Relaxed structures from a DFT study of these cases:
- the reaction O-H* + AlMe3 → O-AlMe2* + CH4 (AlMe3 = trimethylaluminium) on amorphous Al2O3 with 7.2 OH per nm²
- the reaction AlMe3 → AlMe2* + Me* (AlMe3 = trimethylaluminium) on amorphous Al2O3 with 7.2 OH per nm²
- trimethylaluminium adsorbed on amorphous Al2O3 with 7.2 OH per nm²

They can include metastable forms and reference structures, such as a clean host or a free molecule. Learned potentials proposed many of the starting structures, and made any amorphous part.

A slab (Al36H14O61), relaxed in r2SCAN+rVV10 with the first 52 atoms held:
111
Lattice="10.3634 0 0 -0.0736 10.699 0 0 0 32.5" pbc="T T F"
H 0.559 4.656 6
H 9.607 0.713 6.199
H 5.632 10.403 6.731
O 0.467 5.129 6.829
O 9.748 10.666 6.761
H 9.216 6.821 7.071
O 5.081 10.394 7.52
H 5.85 3.325 7.611
H 1.074 0.032 7.696
O 8.667 6.339 7.703
O 9.895 2.857 7.856
O 7.309 9.059 7.923
O 7.394 1.112 8.008
O 5.21 2.731 8.013
O 2.407 3.369 8.13
Al 9.449 4.684 8.081
Al 1.776 5.05 8.104
O 2.843 6.349 8.106
Al 8.641 10.293 8.097
O 1.708 0.529 8.281
Al 1.059 2.227 8.485
Al 5.694 1.061 8.626
O 7.882 4.029 8.639
O 9.609 8.793 8.656
Al 8.473 2.212 8.85
Al 5.698 9.097 8.78
Al 8.071 7.672 8.858
O 3.776 9.044 9.201
Al 3.864 3.176 9.336
O 0.419 4.942 9.326
O 9.387 0.712 9.424
Al 3.141 7.388 9.432
O 4.031 1.361 9.509
O 6.329 7.542 9.528
Al 2.936 10.63 9.5
O 5.972 10.427 9.972
Al 6.879 4.149 10.114
O 0.801 2.328 10.245
O 5.134 4.168 10.174
Al 10.305 8.272 10.16
O 1.593 7.613 10.329
O 9.011 7.104 10.36
O 7.605 2.534 10.503
O 2.728 4.054 10.619
Al 0.226 0.58 10.739
O 4.096 6.629 10.674
Al 0.954 4.024 10.781
O 1.936 10.629 10.955
O 7.274 5.504 11.122
Al 5.875 6.843 11.183
O 9.971 9.604 11.252
Al 4.009 4.947 11.604
Al 5.887 10.123 11.642
Al 8.892 5.933 11.7
O 10.055 4.546 11.953
Al 8.015 1.818 12.089
Al 1.988 7.267 12.083
O 9.745 1.329 12.21
O 6.37 8.449 12.192
O 4.388 10.534 12.502
O 6.891 0.553 12.576
O 2.476 5.649 12.569
O 5.235 5.971 12.621
O 0.266 7.422 12.663
Al 2.551 10.396 12.688
O 4.513 3.569 12.771
Al 10.093 9.123 12.897
O 2.733 8.533 13.064
O 7.632 3.125 13.179
O 2.307 1.426 13.324
O 8.612 5.926 13.51
O 0.877 10.225 13.533
Al 0.396 1.205 13.711
Al 3.492 2.587 13.832
Al 6.012 3.333 13.783
Al 9.672 4.359 13.808
Al 7.061 8.505 13.872
Al 5.341 0.232 14.047
O 8.813 8.618 13.961
O 0.302 2.914 14.342
Al 2.266 5.353 14.312
Al 5.128 6.14 14.325
O 5.07 1.911 14.498
O 0.546 5.51 14.533
Al 9.957 7.037 14.459
H 1.247 3.25 14.658
O 2.621 3.737 14.799
O 6.489 7.144 14.806
O 6.618 9.99 14.787
O 9.396 0.921 14.921
O 6.046 4.714 14.918
O 3.492 6.566 14.88
Al 2.845 8.333 14.934
O 3.884 9.985 14.91
Al 7.641 5.626 15.094
O 0.981 8.042 15.174
O 8.655 4.135 15.342
Al 8.043 10.651 15.653
Al 9.17 2.51 15.863
O 8.854 6.738 15.941
H 3.89 10.053 15.882
H 0.839 8.355 16.076
H 8.57 7.583 16.347
O 7.609 1.558 16.363
O 3.001 8.611 16.693
O 8.486 9.415 16.79
H 7.006 1.769 17.075
O 10.119 2.463 17.29
H 3.06 7.865 17.288
H 0.32 3.194 17.535
H 8.977 9.666 17.574

A slab (Al37C3H23O61), relaxed in r2SCAN+rVV10 with the first 52 atoms held:
124
Lattice="10.3634 0 0 -0.0736 10.699 0 0 0 32.5" pbc="T T F"
H 0.559 4.656 6
H 9.607 0.713 6.198
H 5.632 10.403 6.731
O 0.467 5.129 6.828
O 9.748 10.666 6.761
H 9.216 6.821 7.071
O 5.081 10.394 7.52
H 5.85 3.325 7.611
H 1.074 0.032 7.696
O 8.667 6.339 7.703
O 9.895 2.857 7.856
O 7.309 9.059 7.923
O 7.394 1.112 8.008
O 5.21 2.731 8.013
O 2.407 3.369 8.13
Al 9.449 4.684 8.081
Al 1.776 5.05 8.104
O 2.843 6.349 8.106
Al 8.641 10.293 8.097
O 1.708 0.529 8.281
Al 1.059 2.227 8.485
Al 5.694 1.061 8.626
O 7.882 4.029 8.639
O 9.609 8.793 8.656
Al 8.473 2.212 8.85
Al 5.698 9.097 8.78
Al 8.071 7.672 8.858
O 3.776 9.044 9.201
Al 3.864 3.176 9.336
O 0.419 4.942 9.326
O 9.387 0.712 9.424
Al 3.141 7.388 9.432
O 4.031 1.361 9.509
O 6.329 7.542 9.528
Al 2.936 10.63 9.5
O 5.972 10.427 9.972
Al 6.879 4.149 10.114
O 0.801 2.328 10.245
O 5.134 4.168 10.174
Al 10.305 8.272 10.16
O 1.593 7.613 10.329
O 9.011 7.104 10.36
O 7.605 2.534 10.503
O 2.728 4.054 10.619
Al 0.226 0.58 10.739
O 4.096 6.629 10.674
Al 0.954 4.024 10.782
O 1.936 10.629 10.955
O 7.274 5.504 11.122
Al 5.875 6.843 11.183
O 9.971 9.604 11.252
Al 4.009 4.947 11.604
Al 5.89 10.118 11.636
Al 8.892 5.932 11.705
O 10.066 4.557 11.96
Al 8.006 1.814 12.089
Al 1.988 7.28 12.078
O 9.725 1.309 12.209
O 6.368 8.446 12.186
O 4.388 10.548 12.469
O 6.885 0.547 12.578
O 2.464 5.65 12.558
O 5.235 5.968 12.617
O 0.279 7.439 12.682
Al 2.559 10.4 12.711
O 4.477 3.604 12.813
Al 10.097 9.144 12.903
O 2.754 8.522 13.063
O 7.605 3.104 13.195
O 2.276 1.468 13.273
O 8.622 5.935 13.513
O 0.89 10.24 13.532
Al 0.379 1.225 13.716
Al 3.491 2.55 13.805
Al 6.001 3.348 13.8
Al 9.696 4.365 13.831
Al 7.06 8.514 13.864
Al 5.327 0.237 14.025
O 8.809 8.631 13.956
Al 2.249 5.41 14.289
Al 5.132 6.152 14.32
O 0.166 2.882 14.37
O 5.055 1.916 14.489
Al 9.952 7.063 14.472
O 0.551 5.529 14.564
O 2.575 3.732 14.802
O 6.488 7.152 14.792
O 6.573 9.983 14.776
O 3.742 10.098 14.819
H 1.641 3.352 14.893
O 6.03 4.726 14.929
O 3.491 6.551 14.869
Al 2.856 8.36 14.94
O 9.428 0.815 14.981
Al 7.638 5.652 15.099
O 0.991 8.062 15.192
O 8.628 4.174 15.365
Al 9.168 2.502 15.694
H 3.558 10.446 15.713
Al 8.002 10.621 15.68
O 8.846 6.77 15.943
H 1.965 0.855 16.063
H 0.843 8.376 16.094
O 7.604 1.583 16.287
H 8.548 7.62 16.345
H 3.11 2.039 16.745
O 3.113 8.586 16.666
O 8.342 9.351 16.803
H 6.913 1.874 16.884
C 2.421 1.227 16.993
O 10.088 2.691 17.228
H 3.062 7.84 17.263
H 2.994 0.394 17.419
H 10.09 3.612 17.508
H 8.826 9.556 17.61
Al 0.983 1.731 18.279
H 0.19 9.941 18.298
C 0.037 0.11 18.931
H 9.313 0.234 18.999
H 1.857 4.026 19.142
C 1.462 3.112 19.604
H 0.295 10.533 19.937
H 0.62 3.415 20.236
H 2.243 2.764 20.29

A slab (Al37C3H23O61), relaxed in r2SCAN+rVV10 with the first 52 atoms held:
124
Lattice="10.3634 0 0 -0.0736 10.699 0 0 0 32.5" pbc="T T F"
H 0.559 4.656 6
H 9.607 0.713 6.198
H 5.632 10.403 6.731
O 0.467 5.129 6.828
O 9.748 10.666 6.761
H 9.216 6.821 7.071
O 5.081 10.394 7.52
H 5.85 3.325 7.611
H 1.074 0.032 7.696
O 8.667 6.339 7.703
O 9.895 2.857 7.856
O 7.309 9.059 7.923
O 7.394 1.112 8.008
O 5.21 2.731 8.013
O 2.407 3.369 8.13
Al 9.449 4.684 8.081
Al 1.776 5.05 8.104
O 2.843 6.349 8.106
Al 8.641 10.293 8.097
O 1.708 0.529 8.281
Al 1.059 2.227 8.485
Al 5.694 1.061 8.626
O 7.882 4.029 8.639
O 9.609 8.793 8.656
Al 8.473 2.212 8.85
Al 5.698 9.097 8.78
Al 8.071 7.672 8.858
O 3.776 9.044 9.201
Al 3.864 3.176 9.336
O 0.419 4.942 9.326
O 9.387 0.712 9.424
Al 3.141 7.388 9.432
O 4.031 1.361 9.509
O 6.329 7.542 9.528
Al 2.936 10.63 9.5
O 5.972 10.427 9.972
Al 6.879 4.149 10.114
O 0.801 2.328 10.245
O 5.134 4.168 10.174
Al 10.305 8.272 10.16
O 1.593 7.613 10.329
O 9.011 7.104 10.36
O 7.605 2.534 10.503
O 2.728 4.054 10.619
Al 0.226 0.58 10.739
O 4.096 6.629 10.674
Al 0.954 4.024 10.782
O 1.936 10.629 10.955
O 7.274 5.504 11.122
Al 5.875 6.843 11.183
O 9.971 9.604 11.252
Al 4.009 4.947 11.604
Al 5.891 10.118 11.642
Al 8.887 5.931 11.701
O 10.061 4.556 11.955
Al 8.012 1.817 12.09
Al 1.995 7.27 12.083
O 9.74 1.323 12.213
O 6.375 8.445 12.191
O 4.387 10.523 12.501
O 6.891 0.548 12.574
O 2.478 5.65 12.567
O 5.236 5.97 12.616
O 0.289 7.442 12.687
Al 2.548 10.405 12.693
O 4.511 3.574 12.772
Al 10.091 9.136 12.896
O 2.749 8.533 13.064
O 7.623 3.12 13.18
O 2.304 1.432 13.319
O 8.624 5.939 13.511
O 0.875 10.229 13.543
Al 0.384 1.21 13.722
Al 3.486 2.593 13.829
Al 6.009 3.329 13.787
Al 9.69 4.381 13.818
Al 7.067 8.508 13.874
Al 5.326 0.23 14.04
O 8.818 8.625 13.96
O 0.307 2.926 14.318
Al 2.274 5.348 14.308
Al 5.142 6.13 14.318
O 5.058 1.905 14.488
O 0.562 5.535 14.548
Al 9.979 7.065 14.478
H 1.237 3.246 14.661
O 2.634 3.742 14.807
O 6.49 7.145 14.803
O 6.586 9.984 14.78
O 9.382 0.933 14.94
O 6.055 4.714 14.917
O 3.503 6.563 14.866
Al 2.873 8.331 14.911
O 3.799 10.003 14.922
Al 7.652 5.641 15.095
O 1.031 8.073 15.231
O 8.661 4.151 15.339
Al 8.003 10.668 15.663
Al 9.129 2.52 15.88
O 8.86 6.766 15.94
H 3.812 10.307 15.853
H 0.811 8.454 16.094
O 7.555 1.583 16.334
H 8.56 7.613 16.339
O 3.216 8.341 16.737
O 8.41 9.412 16.778
H 4.014 1.185 16.985
H 6.884 1.769 16.995
H 0.751 10.355 16.986
H 3.344 7.452 17.077
O 10.132 2.491 17.263
H 9.095 9.609 17.427
H 5.3 0.042 17.455
H 0.18 3.285 17.599
C 4.29 0.4 17.698
C 1.033 9.951 17.968
H 0.492 9.008 18.142
Al 2.977 9.578 18.145
H 4.384 0.918 18.661
H 0.65 10.675 18.693
H 4.606 8.293 19.701
C 3.546 8.569 19.733
H 2.979 7.641 19.873
H 3.409 9.144 20.655

A slab (Al37C3H23O61), relaxed in r2SCAN+rVV10 with the first 52 atoms held:
124
Lattice="10.3634 0 0 -0.0736 10.699 0 0 0 32.5" pbc="T T F"
H 0.559 4.656 6
H 9.607 0.713 6.198
H 5.632 10.403 6.731
O 0.467 5.129 6.828
O 9.748 10.666 6.761
H 9.216 6.821 7.071
O 5.081 10.394 7.52
H 5.85 3.325 7.611
H 1.074 0.032 7.696
O 8.667 6.339 7.703
O 9.895 2.857 7.856
O 7.309 9.059 7.923
O 7.394 1.112 8.008
O 5.21 2.731 8.013
O 2.407 3.369 8.13
Al 9.449 4.684 8.081
Al 1.776 5.05 8.104
O 2.843 6.349 8.106
Al 8.641 10.293 8.097
O 1.708 0.529 8.281
Al 1.059 2.227 8.485
Al 5.694 1.061 8.626
O 7.882 4.029 8.639
O 9.609 8.793 8.656
Al 8.473 2.212 8.85
Al 5.698 9.097 8.78
Al 8.071 7.672 8.858
O 3.776 9.044 9.201
Al 3.864 3.176 9.336
O 0.419 4.942 9.326
O 9.387 0.712 9.424
Al 3.141 7.388 9.432
O 4.031 1.361 9.509
O 6.329 7.542 9.528
Al 2.936 10.63 9.5
O 5.972 10.427 9.972
Al 6.879 4.149 10.114
O 0.801 2.328 10.245
O 5.134 4.168 10.174
Al 10.305 8.272 10.16
O 1.593 7.613 10.329
O 9.011 7.104 10.36
O 7.605 2.534 10.503
O 2.728 4.054 10.619
Al 0.226 0.58 10.739
O 4.096 6.629 10.674
Al 0.954 4.024 10.782
O 1.936 10.629 10.955
O 7.274 5.504 11.122
Al 5.875 6.843 11.183
O 9.971 9.604 11.252
Al 4.009 4.947 11.604
Al 5.891 10.116 11.641
Al 8.887 5.929 11.701
O 10.063 4.556 11.955
Al 8.013 1.817 12.09
Al 1.995 7.27 12.084
O 9.741 1.323 12.215
O 6.376 8.445 12.192
O 4.388 10.522 12.502
O 6.892 0.547 12.574
O 2.483 5.653 12.571
O 5.236 5.972 12.618
O 0.289 7.445 12.686
Al 2.549 10.405 12.689
O 4.517 3.57 12.766
Al 10.092 9.138 12.896
O 2.747 8.536 13.065
O 7.623 3.12 13.176
O 2.311 1.43 13.32
O 8.625 5.938 13.511
O 0.878 10.232 13.54
Al 0.391 1.214 13.72
Al 3.492 2.594 13.827
Al 6.012 3.33 13.785
Al 9.697 4.381 13.822
Al 7.069 8.506 13.874
Al 5.336 0.231 14.037
O 8.819 8.629 13.96
O 0.316 2.928 14.32
Al 2.277 5.351 14.314
Al 5.143 6.132 14.321
O 5.063 1.904 14.488
O 0.564 5.538 14.54
Al 9.976 7.063 14.472
H 1.241 3.25 14.672
O 2.645 3.745 14.801
O 6.493 7.145 14.805
O 6.596 9.986 14.78
O 9.4 0.933 14.949
O 6.057 4.714 14.917
O 3.505 6.572 14.873
Al 2.871 8.335 14.911
O 3.827 9.983 14.932
Al 7.656 5.635 15.099
O 1.026 8.076 15.224
O 8.665 4.146 15.336
Al 8.013 10.671 15.657
Al 9.144 2.527 15.892
O 8.862 6.765 15.935
H 3.863 10.272 15.867
H 0.82 8.394 16.114
O 7.566 1.581 16.336
H 8.562 7.608 16.34
O 3.158 8.352 16.754
O 8.427 9.42 16.78
H 4.109 1.166 16.99
H 6.871 1.772 16.97
H 3.261 7.46 17.097
H 0.785 10.508 17.092
O 10.153 2.649 17.262
H 5.294 10.683 17.44
H 9.069 9.625 17.467
C 4.373 0.372 17.698
H 0.123 1.885 17.73
C 1.089 10.1 18.066
Al 3.016 9.595 18.164
H 0.479 9.212 18.281
H 4.497 0.886 18.661
H 0.897 0.141 18.829
H 4.606 8.234 19.689
C 3.563 8.562 19.742
H 2.954 7.664 19.896
H 3.474 9.146 20.664

A slab (Al37C3H23O61), relaxed in r2SCAN+rVV10 with the first 52 atoms held:
124
Lattice="10.3634 0 0 -0.0736 10.699 0 0 0 32.5" pbc="T T F"
H 0.559 4.656 6
H 9.607 0.713 6.198
H 5.632 10.403 6.731
O 0.467 5.129 6.828
O 9.748 10.666 6.761
H 9.216 6.821 7.071
O 5.081 10.394 7.52
H 5.85 3.325 7.611
H 1.074 0.032 7.696
O 8.667 6.339 7.703
O 9.895 2.857 7.856
O 7.309 9.059 7.923
O 7.394 1.112 8.008
O 5.21 2.731 8.013
O 2.407 3.369 8.13
Al 9.449 4.684 8.081
Al 1.776 5.05 8.104
O 2.843 6.349 8.106
Al 8.641 10.293 8.097
O 1.708 0.529 8.281
Al 1.059 2.227 8.485
Al 5.694 1.061 8.626
O 7.882 4.029 8.639
O 9.609 8.793 8.656
Al 8.473 2.212 8.85
Al 5.698 9.097 8.78
Al 8.071 7.672 8.858
O 3.776 9.044 9.201
Al 3.864 3.176 9.336
O 0.419 4.942 9.326
O 9.387 0.712 9.424
Al 3.141 7.388 9.432
O 4.031 1.361 9.509
O 6.329 7.542 9.528
Al 2.936 10.63 9.5
O 5.972 10.427 9.972
Al 6.879 4.149 10.114
O 0.801 2.328 10.245
O 5.134 4.168 10.174
Al 10.305 8.272 10.16
O 1.593 7.613 10.329
O 9.011 7.104 10.36
O 7.605 2.534 10.503
O 2.728 4.054 10.619
Al 0.226 0.58 10.739
O 4.096 6.629 10.674
Al 0.954 4.024 10.782
O 1.936 10.629 10.955
O 7.274 5.504 11.122
Al 5.875 6.843 11.183
O 9.971 9.604 11.252
Al 4.009 4.947 11.604
Al 8.896 5.937 11.708
Al 5.889 10.142 11.65
O 10.04 4.524 11.929
Al 8.028 1.838 12.106
Al 1.981 7.267 12.073
O 9.732 1.32 12.181
O 6.359 8.452 12.178
O 4.377 10.55 12.51
O 6.859 0.616 12.575
O 2.452 5.634 12.559
O 5.227 5.964 12.614
O 0.27 7.424 12.656
Al 2.545 10.38 12.683
O 4.533 3.578 12.8
Al 10.09 9.12 12.905
O 2.75 8.517 13.054
O 2.272 1.456 13.305
O 7.749 3.083 13.378
O 8.628 5.918 13.49
O 0.895 10.227 13.506
Al 0.376 1.211 13.672
Al 3.519 2.542 13.775
Al 9.573 4.375 13.791
Al 6.042 3.336 13.859
Al 7.042 8.428 13.86
O 8.79 8.633 13.957
Al 5.319 0.205 14.07
O 0.048 2.877 14.341
Al 2.205 5.396 14.29
Al 5.137 6.109 14.321
Al 9.881 6.99 14.429
O 5.053 1.898 14.509
O 0.501 5.456 14.552
O 6.585 9.934 14.744
H 1.602 3.34 14.806
O 2.541 3.695 14.776
O 6.422 7.152 14.846
O 9.405 0.73 14.857
O 3.472 6.516 14.866
Al 2.831 8.305 14.922
O 3.833 10.003 14.911
O 5.981 4.682 14.971
O 0.978 7.99 15.135
Al 9.08 2.382 15.552
Al 8.036 10.516 15.606
O 8.59 4.174 15.782
Al 7.381 5.706 15.792
O 8.891 6.815 15.94
H 3.84 10.026 15.887
H 0.856 8.176 16.076
O 7.581 1.484 16.201
H 8.686 7.654 16.405
O 3.003 8.569 16.676
O 8.445 9.372 16.834
H 7.064 1.782 16.954
H 0.632 2.473 17.086
O 10.039 2.513 17.103
H 0.897 5.617 17.317
H 3.154 7.834 17.269
H 6.257 7.052 17.55
Al 9.204 4.127 17.595
C 6.661 6.032 17.607
H 8.686 9.642 17.72
H 5.839 5.379 17.911
C 0.237 5.371 18.155
H 6.824 3.308 18.324
H 7.369 6.05 18.44
H 10.195 6.317 18.526
C 7.818 3.371 18.782
H 0.854 4.95 18.955
H 8.108 2.367 19.112
H 7.666 3.967 19.686

A slab (Al37C3H23O61), relaxed in r2SCAN+rVV10 with the first 52 atoms held:
124
Lattice="10.3634 0 0 -0.0736 10.699 0 0 0 32.5" pbc="T T F"
H 0.559 4.656 6
H 9.607 0.713 6.198
H 5.632 10.403 6.731
O 0.467 5.129 6.828
O 9.748 10.666 6.761
H 9.216 6.821 7.071
O 5.081 10.394 7.52
H 5.85 3.325 7.611
H 1.074 0.032 7.696
O 8.667 6.339 7.703
O 9.895 2.857 7.856
O 7.309 9.059 7.923
O 7.394 1.112 8.008
O 5.21 2.731 8.013
O 2.407 3.369 8.13
Al 9.449 4.684 8.081
Al 1.776 5.05 8.104
O 2.843 6.349 8.106
Al 8.641 10.293 8.097
O 1.708 0.529 8.281
Al 1.059 2.227 8.485
Al 5.694 1.061 8.626
O 7.882 4.029 8.639
O 9.609 8.793 8.656
Al 8.473 2.212 8.85
Al 5.698 9.097 8.78
Al 8.071 7.672 8.858
O 3.776 9.044 9.201
Al 3.864 3.176 9.336
O 0.419 4.942 9.326
O 9.387 0.712 9.424
Al 3.141 7.388 9.432
O 4.031 1.361 9.509
O 6.329 7.542 9.528
Al 2.936 10.63 9.5
O 5.972 10.427 9.972
Al 6.879 4.149 10.114
O 0.801 2.328 10.245
O 5.134 4.168 10.174
Al 10.305 8.272 10.16
O 1.593 7.613 10.329
O 9.011 7.104 10.36
O 7.605 2.534 10.503
O 2.728 4.054 10.619
Al 0.226 0.58 10.739
O 4.096 6.629 10.674
Al 0.954 4.024 10.782
O 1.936 10.629 10.955
O 7.274 5.504 11.122
Al 5.875 6.843 11.183
O 9.971 9.604 11.252
Al 4.009 4.947 11.604
Al 5.896 10.139 11.647
Al 8.897 5.938 11.706
O 10.036 4.524 11.925
Al 8.036 1.837 12.102
Al 1.984 7.265 12.072
O 9.734 1.306 12.197
O 6.369 8.454 12.183
O 4.38 10.551 12.498
O 6.862 0.616 12.575
O 2.461 5.635 12.562
O 5.231 5.963 12.616
O 0.271 7.428 12.65
Al 2.546 10.382 12.682
O 4.536 3.567 12.78
Al 10.098 9.121 12.907
O 2.754 8.52 13.047
O 2.282 1.452 13.308
O 7.751 3.092 13.355
O 8.629 5.936 13.486
O 0.898 10.23 13.508
Al 0.384 1.213 13.695
Al 3.527 2.539 13.77
Al 6.047 3.34 13.813
Al 9.567 4.374 13.793
Al 7.053 8.432 13.865
O 8.802 8.638 13.979
Al 5.325 0.211 14.05
O 0.04 2.873 14.335
Al 2.216 5.399 14.297
Al 5.154 6.112 14.325
Al 9.886 6.988 14.424
O 5.073 1.903 14.504
O 0.509 5.465 14.52
O 6.585 9.944 14.743
O 2.576 3.701 14.767
O 9.45 0.722 14.938
H 1.656 3.334 14.883
O 6.01 4.67 14.939
O 3.487 6.528 14.855
O 6.446 7.153 14.853
Al 2.839 8.309 14.912
O 3.838 10.012 14.896
O 0.973 8.008 15.12
Al 9.114 2.399 15.596
Al 8.036 10.52 15.606
O 8.706 4.232 15.73
Al 7.378 5.687 15.801
H 3.83 10.056 15.87
O 8.918 6.781 15.991
H 0.83 8.291 16.033
O 7.594 1.51 16.206
H 8.715 7.643 16.417
H 6.82 1.86 16.65
O 3.014 8.584 16.661
O 8.445 9.392 16.861
H 2.007 4.832 16.977
O 10.141 2.629 17.064
H 1.184 6.389 17.138
Al 9.794 4.469 17.312
H 5.463 6.329 17.313
H 3.04 7.836 17.258
C 1.181 5.351 17.473
C 6.447 5.891 17.528
H 7.875 9.291 17.625
H 10.159 2.037 17.817
H 6.253 4.963 18.07
H 6.933 6.567 18.239
H 1.44 5.365 18.539
H 7.929 3.815 19.038
C 8.827 4.437 19.017
H 8.546 5.411 19.419
H 9.534 4 19.737

A slab (Al37C3H23O61), relaxed in r2SCAN+rVV10 with the first 52 atoms held:
124
Lattice="10.3634 0 0 -0.0736 10.699 0 0 0 32.5" pbc="T T F"
H 0.559 4.656 6
H 9.607 0.713 6.198
H 5.632 10.403 6.731
O 0.467 5.129 6.828
O 9.748 10.666 6.761
H 9.216 6.821 7.071
O 5.081 10.394 7.52
H 5.85 3.325 7.611
H 1.074 0.032 7.696
O 8.667 6.339 7.703
O 9.895 2.857 7.856
O 7.309 9.059 7.923
O 7.394 1.112 8.008
O 5.21 2.731 8.013
O 2.407 3.369 8.13
Al 9.449 4.684 8.081
Al 1.776 5.05 8.104
O 2.843 6.349 8.106
Al 8.641 10.293 8.097
O 1.708 0.529 8.281
Al 1.059 2.227 8.485
Al 5.694 1.061 8.626
O 7.882 4.029 8.639
O 9.609 8.793 8.656
Al 8.473 2.212 8.85
Al 5.698 9.097 8.78
Al 8.071 7.672 8.858
O 3.776 9.044 9.201
Al 3.864 3.176 9.336
O 0.419 4.942 9.326
O 9.387 0.712 9.424
Al 3.141 7.388 9.432
O 4.031 1.361 9.509
O 6.329 7.542 9.528
Al 2.936 10.63 9.5
O 5.972 10.427 9.972
Al 6.879 4.149 10.114
O 0.801 2.328 10.245
O 5.134 4.168 10.174
Al 10.305 8.272 10.16
O 1.593 7.613 10.329
O 9.011 7.104 10.36
O 7.605 2.534 10.503
O 2.728 4.054 10.619
Al 0.226 0.58 10.739
O 4.096 6.629 10.674
Al 0.954 4.024 10.782
O 1.936 10.629 10.955
O 7.274 5.504 11.122
Al 5.875 6.843 11.183
O 9.971 9.604 11.252
Al 4.009 4.947 11.604
Al 5.906 10.116 11.638
Al 8.888 5.93 11.701
O 10.063 4.556 11.962
Al 8.013 1.82 12.09
Al 1.983 7.265 12.077
O 9.744 1.333 12.21
O 6.384 8.44 12.184
O 4.401 10.523 12.477
O 6.908 0.54 12.576
O 2.472 5.65 12.568
O 5.23 5.976 12.622
O 0.273 7.444 12.688
Al 2.563 10.407 12.712
O 4.507 3.576 12.767
Al 10.091 9.144 12.9
O 2.739 8.524 13.051
O 7.604 3.122 13.171
O 2.295 1.452 13.295
O 8.621 5.944 13.511
O 0.876 10.237 13.55
Al 0.389 1.224 13.718
Al 3.477 2.603 13.821
Al 5.997 3.334 13.785
Al 9.694 4.379 13.825
Al 7.059 8.503 13.865
Al 5.314 0.238 14.031
O 8.812 8.653 13.98
O 0.315 2.931 14.348
Al 2.272 5.359 14.309
Al 5.125 6.141 14.324
O 5.045 1.909 14.487
Al 9.966 7.061 14.475
O 0.559 5.54 14.553
H 1.247 3.254 14.676
O 2.644 3.757 14.811
O 6.484 7.146 14.802
O 6.562 9.973 14.774
O 3.687 10.08 14.826
O 9.358 0.951 14.907
O 6.037 4.719 14.919
O 3.484 6.589 14.874
Al 2.844 8.357 14.899
Al 7.638 5.633 15.088
O 1.002 8.084 15.232
O 8.64 4.139 15.321
H 3.38 10.565 15.627
Al 8.019 10.639 15.626
Al 9.084 2.51 15.893
O 8.852 6.746 15.936
H 0.716 8.568 16.018
H 1.432 0.285 16.308
H 8.575 7.593 16.347
O 7.55 1.522 16.354
H 2.781 1.423 16.457
O 3.198 8.454 16.714
O 8.569 9.398 16.719
C 2.249 0.608 16.968
H 6.953 1.633 17.098
H 3.128 7.599 17.147
H 5.557 10.514 17.151
O 9.945 2.54 17.368
H 0.216 3.229 17.56
H 8.622 9.606 17.654
H 1.726 1.12 17.786
Al 3.217 9.886 17.95
C 5.111 10.442 18.149
H 5.264 0.727 18.627
H 5.733 9.749 18.724
H 1.243 8.813 19.25
C 2.266 9.123 19.495
H 2.769 8.243 19.912
H 2.179 9.838 20.319

A slab (Al36H14O61), relaxed in r2SCAN+rVV10 with the first 52 atoms held:
111
Lattice="10.3634 0 0 -0.0736 10.699 0 0 0 32.5" pbc="T T F"
H 0.559 4.656 6
H 9.607 0.713 6.198
H 5.632 10.403 6.731
O 0.467 5.129 6.828
O 9.748 10.666 6.761
H 9.216 6.821 7.071
O 5.081 10.394 7.52
H 5.85 3.325 7.611
H 1.074 0.032 7.696
O 8.667 6.339 7.703
O 9.895 2.857 7.856
O 7.309 9.059 7.923
O 7.394 1.112 8.008
O 5.21 2.731 8.013
O 2.407 3.369 8.13
Al 9.449 4.684 8.081
Al 1.776 5.05 8.104
O 2.843 6.349 8.106
Al 8.641 10.293 8.097
O 1.708 0.529 8.281
Al 1.059 2.227 8.485
Al 5.694 1.061 8.626
O 7.882 4.029 8.639
O 9.609 8.793 8.656
Al 8.473 2.212 8.85
Al 5.698 9.097 8.78
Al 8.071 7.672 8.858
O 3.776 9.044 9.201
Al 3.864 3.176 9.336
O 0.419 4.942 9.326
O 9.387 0.712 9.424
Al 3.141 7.388 9.432
O 4.031 1.361 9.509
O 6.329 7.542 9.528
Al 2.936 10.63 9.5
O 5.972 10.427 9.972
Al 6.879 4.149 10.114
O 0.801 2.328 10.245
O 5.134 4.168 10.174
Al 10.305 8.272 10.16
O 1.593 7.613 10.329
O 9.011 7.104 10.36
O 7.605 2.534 10.503
O 2.728 4.054 10.619
Al 0.226 0.58 10.739
O 4.096 6.629 10.674
Al 0.954 4.024 10.782
O 1.936 10.629 10.955
O 7.274 5.504 11.122
Al 5.875 6.843 11.183
O 9.971 9.604 11.252
Al 4.009 4.947 11.604
Al 5.891 10.121 11.641
Al 8.891 5.934 11.701
O 10.054 4.547 11.951
Al 8.017 1.819 12.086
Al 1.985 7.266 12.085
O 9.745 1.327 12.214
O 6.377 8.448 12.192
O 4.39 10.533 12.495
O 6.891 0.555 12.574
O 2.478 5.65 12.571
O 5.235 5.971 12.622
O 0.262 7.426 12.665
Al 2.556 10.393 12.687
O 4.518 3.565 12.763
Al 10.093 9.127 12.899
O 2.734 8.532 13.064
O 7.634 3.126 13.175
O 2.315 1.425 13.322
O 8.611 5.931 13.511
O 0.883 10.225 13.529
Al 0.41 1.208 13.708
Al 3.497 2.589 13.829
Al 6.015 3.338 13.776
Al 9.676 4.362 13.809
Al 7.062 8.505 13.875
Al 5.346 0.237 14.037
O 8.814 8.638 13.977
O 0.308 2.917 14.331
Al 2.268 5.353 14.318
Al 5.127 6.142 14.328
O 5.078 1.915 14.499
O 0.549 5.514 14.526
Al 9.962 7.037 14.463
H 1.247 3.253 14.665
O 2.628 3.736 14.793
O 6.489 7.145 14.808
O 6.619 9.996 14.779
O 9.437 0.914 14.948
O 6.047 4.714 14.917
O 3.491 6.569 14.881
Al 2.845 8.335 14.936
O 3.888 9.992 14.901
Al 7.644 5.625 15.095
O 0.981 8.047 15.179
O 8.654 4.13 15.34
Al 8.06 10.642 15.635
Al 9.189 2.518 15.868
O 8.855 6.738 15.938
H 3.902 10.054 15.873
H 0.807 8.387 16.066
H 8.576 7.585 16.343
O 7.623 1.545 16.353
O 3.027 8.628 16.689
O 8.532 9.405 16.767
H 6.876 1.818 16.885
O 10.165 2.651 17.269
H 3.021 7.888 17.296
H 0.275 1.913 17.646
H 8.558 9.596 17.705
